Relaxed structures: I-42d CdSiAs2(110) on P21/c Ca3WO6(010)

2 cells of CdSiAs2(110) on 2 of Ca3WO6(010), with [1-10] along [101]; the film is strained by +1.1% and −4.5% in the plane and +0.8% along its normal. The learned potential PET-MAD placed the film on the substrate, for up to three pairs of terminations. DFT then relaxed up to 6 Å on each side of the interface, with the rest of the substrate held and the rest of the film rigid, and the same atoms of each slab alone.

The interface (44 As, 42 Ca, 22 Cd, 84 O, 22 Si and 14 W atoms), relaxed in r2SCAN+rVV10:
228
Lattice="-0.049 7.967 0 -11.0363 0 0 0 0 56" pbc="T T F"
O -10.43 3.938 6.691
O -4.912 3.938 6.691
O -9.807 0.203 6.779
O -4.288 0.203 6.779
O -7.724 1.771 7.228
O -2.206 1.771 7.228
Ca -8.366 3.963 7.368
Ca -2.848 3.963 7.368
Ca -10.888 5.954 7.415
Ca -5.37 5.954 7.415
Ca -11.04 2.08 7.68
Ca -5.522 2.08 7.68
W -8.354 0.155 7.878
W -2.836 0.155 7.878
O -8.622 6.21 7.857
O -3.104 6.21 7.857
O -6.618 7.691 8.404
O -1.1 7.691 8.404
O -6.523 4.571 8.968
O -1.005 4.571 8.968
O -9.099 0.573 9.458
O -3.581 0.573 9.458
O -9.428 3.686 9.485
O -3.91 3.686 9.485
O -6.133 2.21 10.109
O -0.615 2.21 10.109
Ca -8.222 5.79 10.204
Ca -2.704 5.79 10.204
Ca -5.585 0.039 10.499
Ca -0.067 0.039 10.499
W -11.041 3.988 10.456
W -5.523 3.988 10.456
O -10.457 5.817 10.773
O -4.938 5.817 10.773
Ca -8.331 2.197 10.924
Ca -2.813 2.197 10.924
O -7.085 4.345 11.564
O -1.567 4.345 11.564
O -7.405 7.401 11.803
O -1.887 7.401 11.803
O -10.14 3.417 12.105
O -4.622 3.417 12.105
O -9.85 0.404 12.391
O -4.332 0.404 12.391
O -7.649 1.795 13.096
O -2.131 1.795 13.096
Ca -5.647 6.024 13.059
Ca -0.129 6.024 13.059
W -8.277 0 13.407
W -2.759 0 13.407
Ca -8.302 3.983 13.407
Ca -2.784 3.983 13.407
O -8.954 6.172 13.718
O -3.436 6.172 13.718
Ca -10.956 1.944 13.754
Ca -5.438 1.944 13.754
O -6.753 7.563 14.422
O -1.235 7.563 14.422
O -6.464 4.55 14.709
O -0.945 4.55 14.709
O -9.198 0.566 15.011
O -3.68 0.566 15.011
O -9.488 3.579 15.297
O -3.97 3.579 15.297
O -6.171 2.189 16.001
O -0.653 2.189 16.001
Ca -8.221 5.927 15.965
Ca -2.703 5.927 15.965
Ca -5.518 0 16.312
Ca 0 0 16.312
W -5.543 3.983 16.312
W -0.025 3.983 16.312
O -10.433 5.778 16.623
O -4.915 5.778 16.623
Ca -8.382 2.04 16.66
Ca -2.864 2.04 16.66
O -7.116 4.388 17.328
O -1.597 4.388 17.328
O -7.405 7.401 17.614
O -1.887 7.401 17.614
O -10.14 3.417 17.916
O -4.622 3.417 17.916
O -9.85 0.404 18.202
O -4.332 0.404 18.202
O -7.649 1.795 18.907
O -2.131 1.795 18.907
Ca -5.647 6.024 18.87
Ca -0.129 6.024 18.87
W -8.277 0 19.218
W -2.759 0 19.218
Ca -8.302 3.983 19.218
Ca -2.784 3.983 19.218
O -8.954 6.172 19.529
O -3.436 6.172 19.529
Ca -10.956 1.944 19.566
Ca -5.438 1.944 19.566
O -6.753 7.563 20.234
O -1.235 7.563 20.234
O -6.464 4.55 20.52
O -0.945 4.55 20.52
O -9.234 0.608 20.78
O -3.72 0.599 20.794
O -9.498 3.686 21.091
O -3.959 3.708 21.175
O -0.59 2.139 21.741
Ca -8.318 5.752 21.721
Ca -2.747 5.805 21.75
O -6.05 2.18 21.814
Ca -5.549 7.947 22.111
W -5.562 4.009 22.202
W -0.056 3.971 22.181
Ca -10.982 7.955 22.169
Ca -2.746 2.127 22.294
Ca -8.281 2.154 22.255
O -10.537 5.74 22.586
O -5.019 5.798 22.56
O -7.698 7.608 22.924
O -1.719 4.191 23.043
O -2.051 7.699 22.993
O -7.233 4.262 23.086
O -10.174 3.231 23.666
O -4.767 3.475 23.882
O -4.482 0.396 24.233
O -10.043 0.233 24.5
O -7.744 1.728 24.466
O -2.209 1.746 24.608
W -8.248 7.843 24.623
W -2.823 7.905 24.603
O -3.176 6.12 24.728
O -8.676 6.058 24.881
Ca -8.452 3.838 25.003
Ca -2.745 3.928 25.079
Ca -5.54 5.724 25.109
Ca -10.947 5.992 25.413
Ca -5.744 1.897 25.54
Ca -0.136 2.016 25.546
O -6.761 7.645 25.729
O -0.777 4.081 26.05
O -1.559 7.724 26.165
O -6.569 3.989 26.404
As -8.863 1.98 27.466
As -3.742 5.803 27.592
Si -2.299 7.573 27.729
As -3.465 1.671 27.751
Si -7.421 3.783 27.824
As -9.03 5.553 27.862
Cd -1.908 3.957 28.025
Cd -7.671 7.756 28.079
As -0.667 7.633 29.495
Cd -10.065 1.751 29.765
Si -4.681 1.829 29.805
As -6.136 3.648 29.77
Si -10.254 5.79 29.845
Cd -4.592 5.713 30.008
As -6.052 7.873 30.086
As -0.508 3.871 30.151
As -3.348 1.925 31.763
As -8.907 5.972 31.781
Cd -1.818 7.826 31.888
Cd -7.481 3.814 32.019
Si -1.938 3.764 32.003
Si -7.458 7.793 31.976
As -8.878 1.637 32.121
As -3.266 5.668 32.209
As -0.586 3.63 33.904
As -6.129 7.614 33.904
Si -10.188 1.797 34.072
Cd -4.638 1.79 34.071
Cd -10.181 5.773 34.071
Si -4.694 5.781 34.072
As -6.091 3.929 34.254
As -0.598 7.913 34.254
As -8.841 1.942 35.998
As -3.347 5.925 35.998
Si -7.441 3.79 36.177
Cd -1.894 3.787 36.187
Cd -7.436 7.77 36.187
Si -1.947 7.774 36.177
As -3.329 1.641 36.349
As -8.872 5.624 36.349
As -6.104 3.63 38.109
As -0.611 7.614 38.109
Cd -10.156 1.79 38.275
Si -4.67 1.797 38.277
Si -10.213 5.781 38.277
Cd -4.663 5.773 38.275
As -0.573 3.929 38.459
As -6.116 7.913 38.459
As -3.322 1.942 40.202
As -8.865 5.925 40.202
Cd -7.412 3.787 40.391
Si -1.923 3.79 40.381
Si -7.465 7.774 40.381
Cd -1.918 7.77 40.391
As -8.848 1.641 40.553
As -3.354 5.624 40.553
As -0.586 3.63 42.313
As -6.129 7.614 42.313
Si -10.188 1.797 42.481
Cd -4.638 1.79 42.479
Cd -10.181 5.773 42.479
Si -4.694 5.781 42.481
As -6.091 3.929 42.663
As -0.598 7.913 42.663
As -8.854 1.93 44.438
As -3.36 5.913 44.438
Si -7.46 3.799 44.559
Cd -1.906 3.757 44.565
Cd -7.449 7.741 44.565
Si -1.967 7.782 44.559
As -3.375 1.63 44.763
As -8.917 5.613 44.763
As -6.063 3.666 46.435
As -0.57 7.65 46.435
Si -4.732 1.758 46.715
Si -10.275 5.741 46.715
Cd -10.034 1.765 46.845
Cd -4.541 5.749 46.845
As -0.619 3.843 46.87
As -6.162 7.827 46.87
Si -2.43 3.974 48.333
Si -7.973 7.957 48.333
Cd -7.79 3.784 48.351
Cd -2.296 7.768 48.351
As -3.616 2.014 48.776
As -9.159 5.998 48.776
As -8.946 1.697 49.336
As -3.452 5.681 49.336

The strained slab of I-42d CdSiAs2(110) alone (44 As, 22 Cd and 22 Si atoms), relaxed in r2SCAN+rVV10:
88
Lattice="-0.049 7.967 0 -11.0363 0 0 0 0 35.84" pbc="T T F"
As -8.984 1.908 6.853
As -3.491 5.891 6.854
As -3.625 1.55 7.426
As -9.167 5.533 7.425
Cd -2.31 3.802 7.821
Cd -7.852 7.786 7.82
Si -7.957 3.591 7.901
Si -2.463 7.575 7.901
Cd -10.045 1.85 9.344
As -6.128 3.722 9.342
Cd -4.552 5.833 9.344
As -0.634 7.706 9.342
Si -4.741 1.821 9.483
Si -10.283 5.804 9.483
As -0.579 3.9 9.747
As -6.122 7.883 9.747
As -3.393 1.949 11.432
As -8.935 5.933 11.432
Cd -7.437 3.824 11.648
Si -1.958 3.776 11.643
Si -7.501 7.76 11.643
Cd -1.943 7.808 11.648
As -8.874 1.651 11.751
As -3.381 5.634 11.751
As -0.603 3.638 13.55
As -6.146 7.621 13.55
Si -10.205 1.805 13.717
Cd -4.655 1.797 13.716
Cd -10.198 5.781 13.716
Si -4.711 5.788 13.717
As -6.108 3.937 13.899
As -0.615 7.92 13.899
As -8.857 1.949 15.643
As -3.364 5.933 15.643
Si -7.457 3.798 15.822
Cd -1.911 3.794 15.832
Cd -7.453 7.778 15.832
Si -1.964 7.781 15.822
As -3.346 1.648 15.994
As -8.889 5.632 15.994
As -6.121 3.638 17.754
As -0.628 7.621 17.754
Cd -10.173 1.797 17.92
Si -4.687 1.805 17.922
Si -10.229 5.788 17.922
Cd -4.68 5.781 17.92
As -0.59 3.937 18.104
As -6.133 7.92 18.104
As -3.339 1.949 19.848
As -8.882 5.933 19.848
Cd -7.429 3.794 20.036
Si -1.939 3.798 20.026
Si -7.482 7.781 20.026
Cd -1.935 7.778 20.036
As -8.864 1.648 20.198
As -3.371 5.632 20.198
As -0.603 3.638 21.958
As -6.146 7.621 21.958
Si -10.205 1.805 22.126
Cd -4.655 1.797 22.125
Cd -10.198 5.781 22.125
Si -4.711 5.788 22.126
As -6.108 3.937 22.308
As -0.615 7.92 22.308
As -8.87 1.938 24.084
As -3.376 5.921 24.084
Si -7.477 3.806 24.204
Cd -1.923 3.765 24.211
Cd -7.466 7.748 24.211
Si -1.983 7.79 24.204
As -3.391 1.637 24.409
As -8.934 5.621 24.409
As -6.08 3.674 26.08
As -0.586 7.657 26.08
Si -4.749 1.765 26.36
Si -10.292 5.749 26.36
Cd -10.051 1.773 26.491
As -0.636 3.851 26.515
Cd -4.558 5.756 26.491
As -6.179 7.834 26.515
Cd -7.806 3.792 27.996
Si -2.447 3.982 27.978
Cd -2.313 7.775 27.996
Si -7.99 7.965 27.978
As -3.633 2.022 28.421
As -9.175 6.005 28.421
As -8.962 1.705 28.981
As -3.469 5.688 28.981

The interface (44 As, 42 Ca, 22 Cd, 84 O, 22 Si and 14 W atoms), relaxed in r2SCAN+rVV10:
228
Lattice="-0.049 7.967 0 -11.0363 0 0 0 0 57.6" pbc="T T F"
O -7.287 7.2 7.081
O -1.769 7.2 7.081
O -9.89 0.306 7.6
O -4.372 0.306 7.6
O -7.635 1.782 8.223
O -2.117 1.782 8.223
W -8.293 7.961 8.339
W -2.775 7.961 8.339
Ca -11.07 6.349 8.363
Ca -5.552 6.349 8.363
Ca -8.188 3.916 8.669
Ca -2.67 3.916 8.669
O -8.893 6.034 8.774
O -3.374 6.034 8.774
Ca -10.986 1.694 9.06
Ca -5.468 1.694 9.06
O -6.327 4.478 9.686
O -0.809 4.478 9.686
O -6.805 7.63 9.657
O -1.287 7.63 9.657
O -9.258 0.382 10.17
O -3.74 0.382 10.17
O -9.524 3.42 10.35
O -4.006 3.42 10.35
Ca -8.261 6.134 10.994
Ca -2.743 6.134 10.994
O -6.215 2.172 11.19
O -0.697 2.172 11.19
W -5.548 3.963 11.424
W -0.03 3.963 11.424
Ca -5.578 7.935 11.49
Ca -0.06 7.935 11.49
Ca -8.421 1.905 11.727
Ca -2.903 1.905 11.727
O -10.417 5.74 11.707
O -4.899 5.74 11.707
O -7.119 4.434 12.358
O -1.601 4.434 12.358
O -7.405 7.401 12.723
O -1.887 7.401 12.723
O -10.14 3.417 13.025
O -4.622 3.417 13.025
O -9.85 0.404 13.311
O -4.332 0.404 13.311
O -7.649 1.795 14.016
O -2.131 1.795 14.016
Ca -5.647 6.024 13.979
Ca -0.129 6.024 13.979
W -8.277 0 14.327
W -2.759 0 14.327
Ca -8.302 3.983 14.327
Ca -2.784 3.983 14.327
O -8.954 6.172 14.638
O -3.436 6.172 14.638
Ca -10.956 1.944 14.675
Ca -5.438 1.944 14.675
O -6.753 7.563 15.343
O -1.235 7.563 15.343
O -6.464 4.55 15.629
O -0.945 4.55 15.629
O -9.198 0.566 15.931
O -3.68 0.566 15.931
O -9.488 3.579 16.217
O -3.97 3.579 16.217
O -6.171 2.189 16.922
O -0.653 2.189 16.922
Ca -8.221 5.927 16.885
Ca -2.703 5.927 16.885
Ca -5.518 0 17.233
Ca 0 0 17.233
W -5.543 3.983 17.233
W -0.025 3.983 17.233
O -10.433 5.778 17.544
O -4.915 5.778 17.544
Ca -8.382 2.04 17.581
Ca -2.864 2.04 17.581
O -7.116 4.388 18.249
O -1.597 4.388 18.249
O -7.405 7.401 18.535
O -1.887 7.401 18.535
O -10.14 3.417 18.837
O -4.622 3.417 18.837
O -9.85 0.404 19.123
O -4.332 0.404 19.123
O -7.649 1.795 19.827
O -2.131 1.795 19.827
Ca -5.647 6.024 19.791
Ca -0.129 6.024 19.791
W -8.277 0 20.138
W -2.759 0 20.138
Ca -8.302 3.983 20.138
Ca -2.784 3.983 20.138
O -8.954 6.172 20.45
O -3.436 6.172 20.45
Ca -10.956 1.944 20.486
Ca -5.438 1.944 20.486
O -6.753 7.563 21.154
O -1.235 7.563 21.154
O -6.464 4.55 21.44
O -0.945 4.55 21.44
O -9.189 0.623 21.705
O -3.697 0.608 21.687
O -9.44 3.617 22.087
O -3.949 3.564 22.106
Ca -8.194 5.896 22.7
Ca -2.669 5.968 22.729
O -6.162 2.22 22.8
O -0.603 2.235 22.752
Ca -5.483 0.013 22.939
Ca -11.001 0.026 22.957
W -11.04 4.022 23.054
W -5.526 4 23.064
O -10.404 5.819 23.254
O -4.912 5.809 23.265
Ca -2.812 1.922 23.399
Ca -8.398 2.027 23.432
O -7.066 4.44 24.172
O -1.511 4.491 24.16
O -7.375 7.501 24.188
O -1.855 7.543 24.166
O -4.267 0.372 24.737
O -10.119 3.507 24.724
O -9.794 0.374 24.807
O -4.636 3.57 24.775
Ca -0.054 6.2 25.42
Ca -5.47 6.138 25.456
O -2.146 1.919 25.557
O -7.778 1.833 25.677
W -8.224 7.875 25.84
W -2.701 0.001 25.935
Ca -2.751 4.006 26.019
O -8.853 6.144 26.03
Ca -11.001 1.733 26.101
Ca -5.465 1.698 26.051
Ca -8.305 3.994 26.071
O -3.312 6.181 26.121
O -6.622 7.673 26.685
O -1.099 7.77 26.66
O -3.707 0.668 27.307
O -9.272 0.381 27.499
As -0.198 5.674 28.419
As -6.33 2.179 28.81
Si -10.119 7.733 28.801
As -6.007 5.691 28.951
As -0.547 1.594 29.069
Cd -4.761 0.076 29.195
Cd -10.077 3.684 29.516
Si -4.914 3.731 29.52
Cd -1.461 5.857 30.736
As -8.787 7.592 30.791
As -3.049 3.749 30.894
Si -7.246 5.848 30.98
Si -1.699 1.814 31.076
As -3.097 7.885 31.198
Cd -7.175 1.602 31.27
As -8.441 3.883 31.438
As -5.912 5.995 32.944
As -0.316 1.961 33
Si -9.964 3.832 33.212
Cd -4.385 3.919 33.19
Cd -9.95 7.776 33.176
Si -4.4 7.753 33.165
As -0.4 5.644 33.266
As -5.713 1.683 33.385
As -8.587 3.647 35.102
As -3.094 7.631 35.102
Si -7.153 1.814 35.27
Cd -1.603 1.807 35.268
Cd -7.146 5.791 35.268
Si -1.659 5.798 35.27
As -3.056 3.946 35.452
As -8.599 7.93 35.452
As -5.805 1.959 37.196
As -0.312 5.942 37.196
Cd -9.895 3.804 37.385
Si -4.405 3.808 37.374
Si -9.948 7.791 37.374
Cd -4.401 7.788 37.385
As -0.294 1.658 37.547
As -5.837 5.642 37.547
As -3.069 3.647 39.306
As -8.612 7.631 39.306
Cd -7.121 1.807 39.473
Si -1.635 1.814 39.474
Si -7.177 5.798 39.474
Cd -1.628 5.791 39.473
As -8.574 3.946 39.656
As -3.081 7.93 39.656
As -0.287 1.959 41.4
As -5.83 5.942 41.4
Si -9.924 3.808 41.579
Cd -4.377 3.804 41.589
Cd -9.919 7.788 41.589
Si -4.43 7.791 41.579
As -5.812 1.658 41.751
As -0.319 5.642 41.751
As -8.587 3.647 43.511
As -3.094 7.631 43.511
Si -7.153 1.814 43.679
Cd -1.603 1.807 43.677
Cd -7.146 5.791 43.677
Si -1.659 5.798 43.679
As -3.056 3.946 43.861
As -8.599 7.93 43.861
As -5.818 1.947 45.636
As -0.325 5.931 45.636
Cd -9.907 3.775 45.763
Si -4.425 3.816 45.757
Si -9.968 7.799 45.757
Cd -4.414 7.758 45.763
As -0.34 1.647 45.961
As -5.882 5.63 45.961
As -3.028 3.683 47.632
As -8.571 7.667 47.632
Si -1.697 1.775 47.912
Si -7.24 5.758 47.912
Cd -6.999 1.782 48.043
Cd -1.506 5.766 48.043
As -8.62 3.86 48.068
As -3.127 7.844 48.068
Si -4.889 0.008 49.531
Cd -4.754 3.801 49.549
Si -10.431 3.991 49.531
Cd -10.297 7.785 49.549
As -0.581 2.031 49.974
As -6.123 6.015 49.974
As -5.91 1.714 50.534
As -0.417 5.698 50.534
